Relaxed structures: Im-3m Ta(110) on Fm-3m Pd(100)

3 cells of Ta(110) on 3 of Pd(100), with [1-1-1] along [011]; the film is strained by +2.5% and −3.4% in the plane and +0.5% along its normal. The learned potential PET-MAD placed the film on the substrate, for up to three pairs of terminations. DFT then relaxed up to 6 Å on each side of the interface, with the rest of the substrate held and the rest of the film rigid, and the same atoms of each slab alone.

The interface (Pd18Ta15), relaxed in r2SCAN+rVV10:
33
Lattice="2.7557 0 0 0 8.2673 0 0 0 34.56" pbc="T T F"
Pd 1.38 1.379 6.754
Pd 1.38 4.134 6.754
Pd 1.38 6.89 6.754
Pd 0.001 0 8.674
Pd 0.001 2.756 8.674
Pd 0.001 5.512 8.674
Pd 1.379 1.379 10.605
Pd 1.379 4.135 10.605
Pd 1.379 6.89 10.605
Pd 2.745 0.004 12.539
Pd 0.002 2.756 12.536
Pd 0.014 5.508 12.539
Pd 1.334 1.387 14.506
Pd 1.426 4.124 14.506
Pd 1.38 6.889 14.482
Pd 2.589 0.006 16.503
Pd 0.002 2.755 16.543
Pd 0.172 5.503 16.504
Ta 1.064 1.357 18.585
Ta 1.695 4.151 18.585
Ta 0 6.887 18.679
Ta 0.001 2.754 20.903
Ta 1.855 0.004 20.962
Ta 0.903 5.503 20.961
Ta 0.919 1.375 23.284
Ta 1.838 4.131 23.284
Ta 0.001 6.887 23.284
Ta 0.004 2.754 25.654
Ta 0.923 5.51 25.654
Ta 1.841 8.266 25.654
Ta 0.926 1.377 27.871
Ta 1.845 4.132 27.871
Ta 0.007 6.888 27.871

The strained slab of Im-3m Ta(110) alone (Ta15), relaxed in r2SCAN+rVV10:
15
Lattice="2.7557 0 0 0 8.2673 0 0 0 22.4" pbc="T T F"
Ta 0.921 1.368 6.622
Ta 1.84 4.123 6.622
Ta 0.003 6.879 6.622
Ta 0.003 2.745 8.875
Ta 0.921 5.501 8.875
Ta 1.84 8.257 8.875
Ta 0.921 1.367 11.201
Ta 1.839 4.123 11.201
Ta 0.002 6.879 11.201
Ta 0.006 2.746 13.571
Ta 0.924 5.502 13.571
Ta 1.843 8.258 13.571
Ta 0.928 1.369 15.788
Ta 1.846 4.125 15.788
Ta 0.009 6.88 15.788
